Relaxed structures from a DFT study of S substituting for Co at the coincidence interface of B20 CoSi(001) with Ta-terminated WC-type TaN(0001)

They can include metastable forms and reference structures, such as a clean host or a free molecule. Learned potentials proposed many of the starting structures, and made any amorphous part.

A slab (Co79N63SSi80Ta84, net moment 0.3 μB), relaxed in r2SCAN with the first 74 atoms held:
307
Lattice="8.7644 0 0 -4.3822 17.5288 0 0 0 33.45" pbc="T T F"
N 7.292 2.448 13.733
N 1.429 2.474 13.706
N 4.379 2.505 13.719
N -0.018 4.941 13.67
N 2.913 4.954 13.697
N 5.825 4.983 13.695
N -1.473 7.415 13.727
N 1.437 7.44 13.696
N 0.001 9.927 13.716
N 5.828 0.007 13.765
N 4.38 7.473 13.751
N 2.921 9.933 13.775
N 5.842 9.959 13.778
N -1.463 12.439 13.833
N 1.44 12.474 13.785
N 0.008 15.025 13.794
N -1.473 17.503 13.765
N 4.363 17.49 13.776
N 4.381 12.469 13.867
N -2.93 14.991 13.857
N 2.909 14.967 13.851
Ta 2.89 1.722 15.095
Ta 7.297 4.138 15.067
Ta 2.886 6.648 15.109
Ta -1.422 9.074 15.103
Ta 0.023 1.628 15.238
Ta 1.437 4.118 15.25
Ta 4.364 4.226 15.189
Ta 0.008 6.552 15.202
Ta 2.894 11.606 15.223
Ta -1.439 14.159 15.224
Ta -0.01 16.723 15.237
Ta 2.881 16.682 15.194
Ta 5.803 1.726 15.277
Ta 5.821 6.644 15.283
Ta 1.441 9.048 15.258
Ta 4.381 9.159 15.267
Ta 0.008 11.543 15.253
Ta 1.414 14.095 15.29
Ta 5.857 11.592 15.386
Ta 4.412 14.145 15.418
Ta -2.922 16.674 15.365
Co 3.571 2.941 17.19
Co 7.95 3.071 17.195
Co 3.635 7.631 17.232
Co -0.873 7.708 17.216
Si 7.155 0.812 17.318
Si 2.756 5.24 17.264
Si 7.116 5.425 17.272
Si 2.671 0.666 17.35
Si 2.774 9.882 17.358
Si -1.777 9.964 17.398
Co 3.743 12.031 17.443
Co -0.918 12.128 17.419
Co -0.904 16.055 17.429
Co 3.705 16.214 17.409
Si 2.769 14.113 17.507
Si 1.381 12.011 17.594
Si -1.949 14.087 17.613
Si 1.373 16.198 17.593
Si 1.377 7.549 17.685
Si 1.378 2.992 17.815
Si 5.741 3.105 17.772
Co 0.522 5.383 17.993
Co 4.878 5.384 18.036
Si 5.742 7.591 17.963
Co 0.504 9.844 18.002
Co 4.888 0.867 18.053
Co 0.491 0.895 18.177
Co 0.541 14.1 18.211
Si -3.023 16.18 18.212
Co 4.858 9.792 18.264
Si 5.747 11.91 18.281
Co 4.791 14.097 18.467
S 4.37 7.477 4.738
Ta -0.01 1.6 6.521
Ta 2.909 1.603 6.522
Ta 5.835 1.603 6.523
Ta 1.446 4.109 6.509
Ta 4.372 4.088 6.508
Ta 7.298 4.109 6.509
Ta -0.01 6.625 6.513
Ta 2.869 6.608 6.48
Ta 5.875 6.608 6.481
Ta -1.449 9.161 6.532
Ta 1.43 9.161 6.531
Ta 4.373 9.203 6.508
Ta -0.009 11.66 6.553
Ta 2.915 11.665 6.563
Ta 5.832 11.665 6.565
Ta -1.473 14.147 6.568
Ta 1.454 14.147 6.566
Ta 4.373 14.149 6.575
Ta -2.932 16.633 6.555
Ta -0.01 16.631 6.55
Ta 2.912 16.633 6.553
N 4.373 7.474 7.937
N 1.449 2.442 7.987
N 7.294 2.442 7.987
N 4.372 2.451 7.983
N -0.011 4.955 7.975
N 2.908 4.951 7.972
N 5.835 4.952 7.972
N -1.466 7.472 7.982
N 1.446 7.472 7.981
N -0.009 9.975 8.004
N 2.909 9.988 8.011
N 5.837 9.989 8.013
N -1.469 12.482 8.04
N 1.45 12.482 8.037
N 4.374 12.483 8.046
N -2.932 14.974 8.046
N -0.01 14.973 8.038
N 2.914 14.974 8.044
N -1.473 17.47 8.016
N 1.451 17.47 8.016
N 4.372 17.468 8.018
Ta -0.011 1.615 9.413
Ta 2.91 1.618 9.409
Ta 5.832 1.618 9.412
Ta 1.45 4.124 9.391
Ta 4.371 4.128 9.387
Ta 7.293 4.124 9.389
Ta -0.01 6.632 9.393
Ta 2.913 6.635 9.38
Ta 5.831 6.636 9.383
Ta -1.473 9.14 9.414
Ta 1.454 9.14 9.414
Ta 4.373 9.143 9.411
Ta -0.009 11.646 9.447
Ta -0.01 16.644 9.442
Ta 2.912 16.643 9.447
Ta 2.914 11.646 9.455
Ta 5.834 11.647 9.461
Ta -1.471 14.145 9.466
Ta 1.452 14.145 9.462
Ta 4.374 14.145 9.476
Ta -2.932 16.642 9.451
N 1.445 2.457 10.85
N 4.374 2.459 10.849
N -0.008 4.958 10.833
N 2.909 4.962 10.832
N 5.829 4.968 10.832
N -1.476 7.461 10.844
N 1.451 7.468 10.842
N 4.375 7.471 10.844
N 7.291 2.447 10.851
N -0.005 9.969 10.872
N 2.916 9.97 10.882
N 5.83 9.976 10.886
N -1.472 12.475 10.919
N 1.453 12.477 10.909
N 4.378 12.478 10.932
N -2.933 14.976 10.933
N -0.009 14.978 10.915
N 2.915 14.972 10.925
N -1.475 17.475 10.887
N 1.45 17.483 10.887
N 4.374 17.475 10.894
Ta -0.015 1.619 12.311
Ta 2.909 1.628 12.288
Ta 5.83 1.631 12.316
Ta 1.448 4.129 12.284
Ta 4.371 4.137 12.278
Ta 7.287 4.126 12.261
Ta -0.012 6.624 12.279
Ta 2.912 6.631 12.271
Ta 5.829 6.635 12.297
Ta -1.472 9.127 12.296
Ta 1.456 9.13 12.314
Ta 4.376 9.137 12.329
Ta -0.007 11.635 12.345
Ta 2.91 16.648 12.347
Ta -0.01 16.66 12.342
Ta 2.917 11.637 12.357
Ta 5.835 11.639 12.388
Ta -1.467 14.144 12.376
Ta 1.453 14.145 12.371
Ta 4.375 14.142 12.412
Ta -2.934 16.648 12.373
Co 2.655 4.356 19.348
Co 7.029 4.382 19.322
Si 3.553 2.199 19.437
Si 7.913 2.229 19.433
Si 3.533 6.64 19.417
Si -0.822 6.658 19.403
Co -1.704 8.823 19.435
Co 2.611 8.778 19.385
Co 2.619 17.489 19.427
Si -0.802 11.047 19.54
Co -1.685 17.504 19.515
Si 3.514 11.026 19.578
Co 2.606 13.114 19.557
Si -0.815 15.351 19.622
Si 3.487 15.408 19.641
Co -1.709 13.164 19.66
Si 0.519 4.422 20.177
Si 4.903 4.429 20.195
Si 0.51 8.821 20.223
Si 0.511 0.047 20.335
Si 4.908 0.028 20.288
Co 1.411 2.179 20.322
Co 5.786 2.17 20.293
Co 1.404 6.557 20.292
Co 5.794 6.57 20.284
Si 4.905 8.809 20.31
Co 1.398 10.927 20.429
Si 0.517 13.175 20.374
Co 5.797 10.946 20.457
Si 4.896 13.183 20.492
Co -2.977 15.338 20.505
Co 1.389 15.304 20.476
Co 3.602 3.119 21.575
Co 7.961 3.123 21.561
Si 2.716 5.244 21.625
Si 7.098 5.251 21.615
Co -0.789 7.484 21.581
Co 3.588 7.474 21.596
Si 2.713 0.883 21.698
Si 7.079 0.885 21.687
Si -1.653 9.615 21.717
Si 2.703 9.596 21.709
Co -0.779 11.863 21.735
Co 3.553 11.854 21.721
Co -0.773 16.272 21.725
Co 3.566 16.286 21.715
Si -1.664 14.024 21.817
Si 2.7 14.011 21.795
Si 1.339 3.073 22.446
Si 5.725 3.071 22.452
Co 0.469 5.296 22.495
Co 4.858 5.297 22.506
Si 1.346 7.426 22.461
Si 5.734 7.424 22.471
Co 0.464 0.932 22.563
Co 4.854 0.926 22.558
Co 0.468 9.655 22.583
Co 4.839 9.657 22.572
Si 1.338 11.797 22.58
Si 5.722 11.807 22.584
Si -3.06 16.22 22.576
Si 1.338 16.217 22.57
Co 0.474 14.055 22.664
Co 4.837 14.058 22.657
Co 2.662 4.37 23.785
Co 7.054 4.378 23.787
Co -1.733 8.724 23.843
Co 2.649 8.722 23.84
Co 2.649 0.001 23.855
Co 7.034 0.004 23.867
Si 3.541 2.245 23.872
Si 7.929 2.25 23.881
Si -0.827 6.612 23.866
Si 3.559 6.59 23.9
Co -1.73 13.132 23.916
Co 2.632 13.129 23.916
Si -0.841 10.969 23.962
Si 3.535 10.97 23.962
Si -0.853 15.379 23.969
Si 3.536 15.388 23.972
Si 0.515 0.072 24.742
Si 4.898 0.06 24.729
Co 1.41 2.223 24.706
Co 5.796 2.196 24.689
Si 0.546 4.433 24.683
Si 4.931 4.439 24.701
Co 5.795 6.543 24.745
Co 1.406 6.586 24.716
Si 0.522 8.792 24.734
Si 4.896 8.808 24.699
Co 1.403 10.946 24.787
Co 5.78 10.964 24.761
Si 0.52 13.187 24.798
Si 4.901 13.195 24.785
Co 1.408 15.344 24.784
Co -2.984 15.363 24.789
Co 3.597 3.171 25.966
Co 7.917 3.153 26.006
Co -0.835 7.481 26.029
Co 3.575 7.486 26.012
Co -0.842 16.298 26.043
Si 7.122 5.271 26.111
Co -0.832 11.883 26.065
Co 3.539 11.895 26.057
Co 3.537 16.301 26.057
Si 2.761 5.288 26.215
Si 2.656 0.924 26.277
Si 7.036 0.907 26.3
Si 2.672 9.643 26.315
Si -1.692 9.675 26.272
Si 2.672 14.048 26.336
Si -1.703 14.05 26.318
Co 4.834 0.944 26.843
Co 0.476 0.988 26.849
Co 0.538 5.327 26.829
Si 5.726 7.63 26.805
Co 4.861 9.73 26.818
Si 5.693 3.047 26.856
Si 1.346 3.138 26.875
Si 1.343 7.501 26.899
Co 0.488 9.697 26.874
Si 1.315 11.89 26.94
Si 5.688 11.894 26.923
Co 0.483 14.108 26.913
Co 4.871 14.119 26.904
Si -3.079 16.31 26.924
Si 1.299 16.287 26.934

A slab (Co79N63SSi80Ta84, net moment 0.5 μB), relaxed in r2SCAN with the first 74 atoms held:
307
Lattice="8.7644 0 0 -4.3822 17.5288 0 0 0 33.45" pbc="T T F"
N 7.292 2.448 13.733
N 1.429 2.474 13.706
N 4.379 2.505 13.719
N -0.018 4.941 13.67
N 2.913 4.954 13.697
N 5.825 4.983 13.695
N -1.473 7.415 13.727
N 1.437 7.44 13.696
N 0.001 9.927 13.716
N 5.828 0.007 13.765
N 4.38 7.473 13.751
N 2.921 9.933 13.775
N 5.842 9.959 13.778
N -1.463 12.439 13.833
N 1.44 12.474 13.785
N 0.008 15.025 13.794
N -1.473 17.503 13.765
N 4.363 17.49 13.776
N 4.381 12.469 13.867
N -2.93 14.991 13.857
N 2.909 14.967 13.851
Ta 2.89 1.722 15.095
Ta 7.297 4.138 15.067
Ta 2.886 6.648 15.109
Ta -1.422 9.074 15.103
Ta 0.023 1.628 15.238
Ta 1.437 4.118 15.25
Ta 4.364 4.226 15.189
Ta 0.008 6.552 15.202
Ta 2.894 11.606 15.223
Ta -1.439 14.159 15.224
Ta -0.01 16.723 15.237
Ta 2.881 16.682 15.194
Ta 5.803 1.726 15.277
Ta 5.821 6.644 15.283
Ta 1.441 9.048 15.258
Ta 4.381 9.159 15.267
Ta 0.008 11.543 15.253
Ta 1.414 14.095 15.29
Ta 5.857 11.592 15.386
Ta 4.412 14.145 15.418
Ta -2.922 16.674 15.365
Co 3.571 2.941 17.19
Co 7.95 3.071 17.195
Co 3.635 7.631 17.232
Co -0.873 7.708 17.216
Si 7.155 0.812 17.318
Si 2.756 5.24 17.264
Si 7.116 5.425 17.272
Si 2.671 0.666 17.35
Si 2.774 9.882 17.358
Si -1.777 9.964 17.398
Co 3.743 12.031 17.443
Co -0.918 12.128 17.419
Co -0.904 16.055 17.429
Co 3.705 16.214 17.409
Si 2.769 14.113 17.507
Si 1.381 12.011 17.594
Si -1.949 14.087 17.613
Si 1.373 16.198 17.593
Si 1.377 7.549 17.685
Si 1.378 2.992 17.815
Si 5.741 3.105 17.772
Co 0.522 5.383 17.993
Co 4.878 5.384 18.036
Si 5.742 7.591 17.963
Co 0.504 9.844 18.002
Co 4.888 0.867 18.053
Co 0.491 0.895 18.177
Co 0.541 14.1 18.211
Si -3.023 16.18 18.212
Co 4.858 9.792 18.264
Si 5.747 11.91 18.281
Co 4.791 14.097 18.467
Ta -0.011 1.605 6.521
Ta 2.911 1.606 6.519
Ta 5.832 1.606 6.52
Ta 1.45 4.12 6.5
Ta 4.372 4.12 6.501
Ta 7.293 4.12 6.5
Ta -0.01 6.638 6.503
Ta 2.912 6.638 6.505
Ta 5.832 6.639 6.506
Ta 1.452 9.15 6.526
Ta -1.471 9.15 6.527
Ta 4.373 9.15 6.531
Ta -0.01 16.633 6.549
Ta 5.833 11.65 6.559
Ta -0.009 11.65 6.553
Ta 2.914 11.65 6.557
Ta -1.471 14.141 6.567
Ta 1.452 14.141 6.565
Ta 4.373 14.141 6.571
Ta -2.932 16.632 6.553
Ta 2.912 16.632 6.551
N 1.449 2.449 7.983
N 4.372 2.449 7.983
N 7.293 2.448 7.983
N -0.011 4.961 7.968
N 2.911 4.962 7.969
N 5.832 4.963 7.97
N -1.471 7.473 7.981
N 1.451 7.473 7.98
N 4.373 7.474 7.984
N -0.009 9.979 8.008
N 2.914 9.98 8.012
N 5.833 9.98 8.014
N -1.471 12.477 8.037
N 1.453 12.477 8.035
N 4.374 12.478 8.041
N -2.932 14.971 8.042
N -0.01 14.971 8.037
N 2.914 14.971 8.04
N -1.472 17.47 8.013
N 1.451 17.47 8.013
N 4.372 17.469 8.015
Ta -0.011 1.618 9.41
Ta 2.91 1.619 9.406
Ta 5.832 1.619 9.409
Ta 1.45 4.126 9.386
Ta 4.371 4.127 9.386
Ta 7.293 4.126 9.384
Ta -0.01 6.635 9.389
Ta 2.912 6.636 9.391
Ta 5.832 6.636 9.394
Ta -1.47 9.142 9.415
Ta 1.452 9.142 9.416
Ta 4.373 9.143 9.423
Ta -0.009 11.644 9.446
Ta -2.932 16.642 9.449
Ta -0.01 16.644 9.441
Ta 2.912 16.643 9.445
Ta 2.914 11.645 9.453
Ta 5.834 11.645 9.458
Ta -1.471 14.144 9.464
Ta 1.452 14.144 9.46
Ta 4.374 14.143 9.473
N 7.291 2.449 10.849
N 1.445 2.458 10.848
N 4.374 2.459 10.848
N -0.008 4.959 10.83
N 2.909 4.96 10.833
N 5.829 4.967 10.833
N -1.474 7.462 10.847
N 1.449 7.468 10.844
N 4.375 7.471 10.854
N -0.005 9.97 10.874
N 2.915 9.971 10.885
N 5.831 9.977 10.888
N -1.473 12.474 10.918
N 1.454 12.477 10.909
N 4.378 12.478 10.93
N -2.933 14.976 10.931
N -0.009 14.978 10.913
N 2.916 14.972 10.923
N -1.475 17.476 10.885
N 1.45 17.483 10.885
N 4.374 17.475 10.892
Ta -0.015 1.62 12.309
Ta 2.909 1.627 12.287
Ta 5.83 1.63 12.315
Ta 1.448 4.129 12.283
Ta 4.371 4.137 12.278
Ta 7.288 4.126 12.259
Ta -0.012 6.624 12.279
Ta 2.912 6.63 12.274
Ta 5.829 6.634 12.3
Ta -1.472 9.128 12.297
Ta 1.456 9.131 12.315
Ta 4.377 9.137 12.333
Ta -0.007 11.636 12.345
Ta 2.91 16.648 12.345
Ta -0.01 16.66 12.341
Ta 2.917 11.637 12.357
Ta 5.835 11.64 12.387
Ta -1.467 14.144 12.375
Ta 1.453 14.145 12.37
Ta 4.375 14.142 12.411
Ta -2.934 16.648 12.371
Co 2.655 4.353 19.348
Co 7.03 4.376 19.322
Si 3.555 2.198 19.441
Si 7.914 2.226 19.437
Si 3.534 6.638 19.414
Si -0.827 6.655 19.397
Co -1.707 8.826 19.429
Co 2.612 8.779 19.382
Co 2.623 17.489 19.431
Si -0.799 11.05 19.533
Co -1.683 17.503 19.519
Si 3.514 11.03 19.577
Co 2.606 13.116 19.559
Si -0.811 15.353 19.624
Si 3.49 15.408 19.644
Co -1.706 13.164 19.662
Si 0.515 4.413 20.175
Si 4.903 4.424 20.194
Si 0.51 8.823 20.213
Si 0.512 0.048 20.343
Si 4.912 0.029 20.295
Co 1.411 2.173 20.328
Co 5.79 2.167 20.297
Co 1.399 6.551 20.29
Co 5.794 6.57 20.279
Si 4.905 8.809 20.306
Co 1.396 10.928 20.43
Co 5.794 10.948 20.447
Si 0.52 13.187 20.381
Si 4.898 13.186 20.492
Co -2.974 15.342 20.512
Co 1.394 15.311 20.48
Co 3.599 3.115 21.581
Co 7.967 3.115 21.575
Si 2.713 5.239 21.619
Si 7.091 5.243 21.61
Co -0.781 7.482 21.571
Co 3.577 7.476 21.584
Si 2.719 0.881 21.707
Si 7.087 0.884 21.701
Si -1.649 9.622 21.694
Si 2.708 9.6 21.705
Co -0.775 11.857 21.724
Co 3.561 11.852 21.722
Co -0.774 16.273 21.728
Co 3.569 16.284 21.722
Si -1.658 14.026 21.822
Si 2.701 14.009 21.799
Si 5.727 7.425 22.448
Si 1.341 3.06 22.454
Si 5.73 3.063 22.452
Co 0.462 5.293 22.487
Co 4.857 5.295 22.499
Si 1.344 7.432 22.453
Co 0.469 0.93 22.583
Co 4.863 0.929 22.571
Co 0.468 9.669 22.563
Co 4.85 9.662 22.576
Si 1.34 11.809 22.578
Si 5.731 11.803 22.584
Si -3.057 16.225 22.589
Si 1.341 16.223 22.58
Co 0.479 14.064 22.661
Co 4.84 14.052 22.659
Co 2.64 4.369 23.784
Co 7.04 4.364 23.788
Co -1.736 8.731 23.806
Co 2.642 8.734 23.838
Co 2.671 0.008 23.874
Co 7.048 0.009 23.884
Si 7.938 2.236 23.929
Si 3.55 2.257 23.869
Si -0.843 6.605 23.85
Si 3.535 6.606 23.854
Co -1.729 13.124 23.923
Co 2.642 13.118 23.919
Si -0.836 10.975 23.953
Si 3.534 10.96 23.958
Si -0.836 15.384 23.984
Si 3.535 15.379 23.976
Co 5.791 2.238 24.735
Si 0.505 4.441 24.653
Si 4.909 4.45 24.669
Co 1.391 6.575 24.685
Co 5.784 6.584 24.681
Si 0.523 8.805 24.708
Si 4.911 8.797 24.718
Si 0.539 0.073 24.794
Si 4.925 0.067 24.754
Co 1.409 2.18 24.781
Co 5.796 10.928 24.764
Co 1.397 10.953 24.783
Si 0.523 13.195 24.798
Si 4.899 13.164 24.779
Co -2.973 15.331 24.778
Co 1.409 15.367 24.797
Co 3.595 3.148 25.993
Co -0.841 7.511 25.965
Co 3.549 7.502 25.984
Si 2.766 0.914 26.142
Co 7.932 3.165 26.057
Co -0.839 11.875 26.064
Co 3.539 11.862 26.058
Co -0.853 16.309 26.097
Co 3.594 16.315 26.056
Si 7.115 0.917 26.236
Si 2.691 5.335 26.189
Si 7.024 5.341 26.241
Si -1.71 9.634 26.301
Si 2.676 9.634 26.288
Si -1.721 14.021 26.348
Si 2.658 14.027 26.319
Si 1.509 3.262 26.739
Co 4.866 5.346 26.83
Co 0.452 5.355 26.763
Co 4.925 0.983 26.874
Si 5.712 3.17 26.898
Si 1.306 7.49 26.856
Si 5.69 7.493 26.882
Co 0.485 9.692 26.863
Co 4.869 9.678 26.881
Si 1.31 11.886 26.939
Si 5.682 11.85 26.937
Co 4.836 14.046 26.898
Co 0.479 14.112 26.911
Si -3.073 16.157 26.941
Si 1.343 16.292 26.95
S 0.054 3.644 28.185

A slab (Co79N63SSi80Ta84, net moment 2.4 μB), relaxed in r2SCAN with the first 74 atoms held:
307
Lattice="8.7644 0 0 -4.3822 17.5288 0 0 0 33.45" pbc="T T F"
N 7.292 2.448 13.733
N 1.429 2.474 13.706
N 4.379 2.505 13.719
N -0.018 4.941 13.67
N 2.913 4.954 13.697
N 5.825 4.983 13.695
N -1.473 7.415 13.727
N 1.437 7.44 13.696
N 0.001 9.927 13.716
N 5.828 0.007 13.765
N 4.38 7.473 13.751
N 2.921 9.933 13.775
N 5.842 9.959 13.778
N -1.463 12.439 13.833
N 1.44 12.474 13.785
N 0.008 15.025 13.794
N -1.473 17.503 13.765
N 4.363 17.49 13.776
N 4.381 12.469 13.867
N -2.93 14.991 13.857
N 2.909 14.967 13.851
Ta 2.89 1.722 15.095
Ta 7.297 4.138 15.067
Ta 2.886 6.648 15.109
Ta -1.422 9.074 15.103
Ta 0.023 1.628 15.238
Ta 1.437 4.118 15.25
Ta 4.364 4.226 15.189
Ta 0.008 6.552 15.202
Ta 2.894 11.606 15.223
Ta -1.439 14.159 15.224
Ta -0.01 16.723 15.237
Ta 2.881 16.682 15.194
Ta 5.803 1.726 15.277
Ta 5.821 6.644 15.283
Ta 1.441 9.048 15.258
Ta 4.381 9.159 15.267
Ta 0.008 11.543 15.253
Ta 1.414 14.095 15.29
Ta 5.857 11.592 15.386
Ta 4.412 14.145 15.418
Ta -2.922 16.674 15.365
Co 3.571 2.941 17.19
Co 7.95 3.071 17.195
Co 3.635 7.631 17.232
Co -0.873 7.708 17.216
Si 7.155 0.812 17.318
Si 2.756 5.24 17.264
Si 7.116 5.425 17.272
Si 2.671 0.666 17.35
Si 2.774 9.882 17.358
Si -1.777 9.964 17.398
Co 3.743 12.031 17.443
Co -0.918 12.128 17.419
Co -0.904 16.055 17.429
Co 3.705 16.214 17.409
Si 2.769 14.113 17.507
Si 1.381 12.011 17.594
Si -1.949 14.087 17.613
Si 1.373 16.198 17.593
Si 1.377 7.549 17.685
Si 1.378 2.992 17.815
Si 5.741 3.105 17.772
Co 0.522 5.383 17.993
Co 4.878 5.384 18.036
Si 5.742 7.591 17.963
Co 0.504 9.844 18.002
Co 4.888 0.867 18.053
Co 0.491 0.895 18.177
Co 0.541 14.1 18.211
Si -3.023 16.18 18.212
Co 4.858 9.792 18.264
Si 5.747 11.91 18.281
Co 4.791 14.097 18.467
Ta -0.01 1.605 6.521
Ta 2.911 1.606 6.52
Ta 5.832 1.606 6.52
Ta 1.45 4.12 6.5
Ta 4.372 4.12 6.501
Ta 7.293 4.12 6.5
Ta -0.01 6.638 6.503
Ta 2.912 6.638 6.504
Ta 5.832 6.638 6.506
Ta -1.471 9.15 6.527
Ta 1.452 9.15 6.526
Ta 4.373 9.15 6.531
Ta -0.01 16.633 6.549
Ta -0.009 11.65 6.553
Ta 2.914 11.65 6.557
Ta 5.833 11.65 6.559
Ta -1.471 14.141 6.567
Ta 1.452 14.141 6.565
Ta 4.373 14.141 6.571
Ta -2.932 16.632 6.553
Ta 2.912 16.632 6.551
N 1.449 2.449 7.983
N 4.372 2.449 7.983
N 7.293 2.448 7.983
N -0.011 4.961 7.968
N 2.911 4.962 7.969
N 5.832 4.962 7.97
N -1.471 7.473 7.981
N 1.451 7.473 7.98
N 4.373 7.474 7.984
N -0.009 9.979 8.008
N 2.914 9.98 8.012
N 5.833 9.98 8.014
N -1.471 12.477 8.038
N 1.453 12.477 8.035
N 4.374 12.478 8.042
N -2.932 14.971 8.042
N -0.01 14.971 8.037
N 2.914 14.971 8.04
N -1.472 17.47 8.013
N 1.451 17.47 8.013
N 4.372 17.469 8.015
Ta -0.011 1.618 9.41
Ta 2.91 1.619 9.406
Ta 5.832 1.619 9.409
Ta 1.45 4.126 9.386
Ta 4.371 4.127 9.386
Ta 7.293 4.126 9.384
Ta -0.01 6.635 9.389
Ta 2.912 6.636 9.391
Ta 5.832 6.636 9.394
Ta -1.47 9.142 9.415
Ta 1.452 9.142 9.415
Ta 4.373 9.143 9.423
Ta -0.009 11.644 9.446
Ta -2.932 16.642 9.449
Ta -0.01 16.644 9.44
Ta 2.912 16.643 9.445
Ta 2.914 11.645 9.453
Ta 5.834 11.645 9.458
Ta -1.471 14.144 9.464
Ta 1.452 14.144 9.46
Ta 4.374 14.143 9.473
N 7.291 2.449 10.849
N 1.445 2.458 10.848
N 4.374 2.459 10.848
N -0.008 4.959 10.83
N 2.909 4.96 10.833
N 5.829 4.967 10.833
N -1.474 7.462 10.847
N 1.449 7.468 10.844
N 4.375 7.471 10.854
N -0.005 9.97 10.874
N 2.915 9.971 10.885
N 5.831 9.977 10.888
N -1.473 12.474 10.918
N 1.454 12.477 10.909
N 4.378 12.478 10.93
N -2.933 14.976 10.931
N -0.009 14.978 10.913
N 2.916 14.972 10.923
N -1.475 17.475 10.885
N 1.45 17.483 10.885
N 4.374 17.475 10.892
Ta -0.015 1.62 12.31
Ta 2.909 1.627 12.287
Ta 5.83 1.63 12.315
Ta 1.448 4.129 12.283
Ta 4.371 4.137 12.278
Ta 7.288 4.126 12.26
Ta -0.012 6.624 12.279
Ta 2.912 6.63 12.274
Ta 5.829 6.634 12.3
Ta -1.472 9.128 12.297
Ta 1.456 9.131 12.315
Ta 4.377 9.137 12.333
Ta -0.007 11.636 12.345
Ta 2.91 16.648 12.345
Ta -0.01 16.66 12.341
Ta 2.917 11.637 12.357
Ta 5.835 11.64 12.387
Ta -1.467 14.144 12.375
Ta 1.453 14.145 12.37
Ta 4.375 14.142 12.411
Ta -2.934 16.648 12.371
Co 2.654 4.364 19.348
Co 7.027 4.384 19.321
Si 3.552 2.202 19.434
Si 7.912 2.23 19.427
Si 3.537 6.645 19.422
Si -0.825 6.661 19.401
Co -1.703 8.828 19.438
Co 2.613 8.777 19.389
Co 2.62 17.487 19.423
Si -0.797 11.047 19.544
Co -1.684 17.504 19.512
Si 3.514 11.024 19.585
Co 2.609 13.112 19.56
Si -0.814 15.348 19.62
Si 3.488 15.404 19.639
Co -1.705 13.16 19.661
Si 0.516 4.424 20.173
Si 4.902 4.435 20.194
Si 0.514 8.829 20.225
Si 0.512 0.044 20.329
Si 4.908 0.026 20.281
Co 1.409 2.181 20.314
Co 5.785 2.171 20.284
Co 1.399 6.559 20.303
Co 5.795 6.579 20.285
Si 4.905 8.814 20.317
Co 1.403 10.923 20.445
Si 0.521 13.171 20.38
Co 5.796 10.945 20.461
Si 4.899 13.179 20.494
Co -2.975 15.333 20.502
Co 1.391 15.302 20.472
Co 3.598 3.124 21.569
Co 7.962 3.125 21.553
Si 2.716 5.251 21.628
Si 7.091 5.253 21.607
Co -0.768 7.487 21.581
Co 3.574 7.483 21.602
Si 2.713 0.885 21.688
Si 7.077 0.881 21.674
Si -1.641 9.623 21.718
Si 2.707 9.598 21.738
Co -0.77 11.856 21.745
Co 3.558 11.854 21.731
Co -0.774 16.274 21.717
Co 3.566 16.282 21.71
Si -1.661 14.02 21.817
Si 2.701 14.008 21.801
Si 1.34 3.068 22.436
Si 5.719 3.068 22.436
Co 0.462 0.927 22.544
Co 4.851 0.931 22.547
Co 0.473 5.305 22.493
Co 4.848 5.308 22.505
Si 1.358 7.442 22.495
Si 5.728 7.434 22.465
Co 0.48 9.656 22.604
Co 4.843 9.658 22.596
Si 1.344 11.798 22.599
Si 5.734 11.8 22.595
Si -3.058 16.219 22.568
Si 1.336 16.223 22.56
Co 0.476 14.058 22.653
Co 4.841 14.053 22.662
Co 2.651 0.006 23.841
Co 2.647 4.374 23.785
Co 7.027 4.363 23.761
Si -0.838 6.587 23.846
Co -1.713 8.722 23.824
Co 7.033 0.011 23.851
Si 7.913 2.239 23.853
Si 3.539 2.252 23.863
Si 3.55 6.613 23.918
Co 2.667 8.749 23.926
Co -1.722 13.132 23.915
Co 2.634 13.133 23.932
Si -0.818 10.974 23.997
Si 3.558 11.004 23.957
Si -0.848 15.388 23.96
Si 3.535 15.39 23.963
Si 0.517 0.068 24.721
Si 4.898 0.08 24.722
Co 1.407 2.2 24.682
Co 5.782 2.213 24.692
Si 0.52 4.407 24.651
Si 4.903 4.433 24.671
Co 1.415 6.559 24.747
Co 5.792 6.572 24.686
Si 0.538 8.8 24.772
Si 4.951 8.793 24.756
Co 5.8 10.975 24.8
Si 0.495 13.207 24.777
Si 4.916 13.201 24.792
Co -2.976 15.367 24.776
Co 1.404 15.374 24.763
Co 1.402 10.934 24.854
Co 7.917 3.116 25.947
Co 3.541 3.137 25.967
Co -0.828 7.472 25.95
Co -0.839 16.32 26.03
Co 3.543 16.315 26.04
Co 3.574 7.527 26.111
Co -0.799 11.866 26.117
Co 3.576 11.903 26.107
Si 7.015 5.228 26.212
Si -1.556 9.627 26.228
Si 2.827 9.756 26.16
Si 2.666 0.926 26.273
Si 7.047 0.925 26.261
Si 2.641 5.233 26.301
Si -1.701 14.074 26.335
Si 2.691 14.118 26.316
Co 0.477 0.962 26.841
Co 4.862 0.988 26.842
Co 0.415 5.183 26.809
Co 4.853 5.317 26.814
Co 0.479 14.168 26.849
Si 1.309 3.082 26.851
Si 5.685 3.134 26.855
Si 5.777 7.453 26.898
Co 5.018 9.715 26.894
Si 1.372 12.084 26.881
Co 4.875 14.141 26.898
Si -3.068 16.312 26.915
Si 1.307 16.328 26.907
Si 1.095 7.22 26.976
Si 5.738 11.953 26.956
S 2.341 8.603 28.006
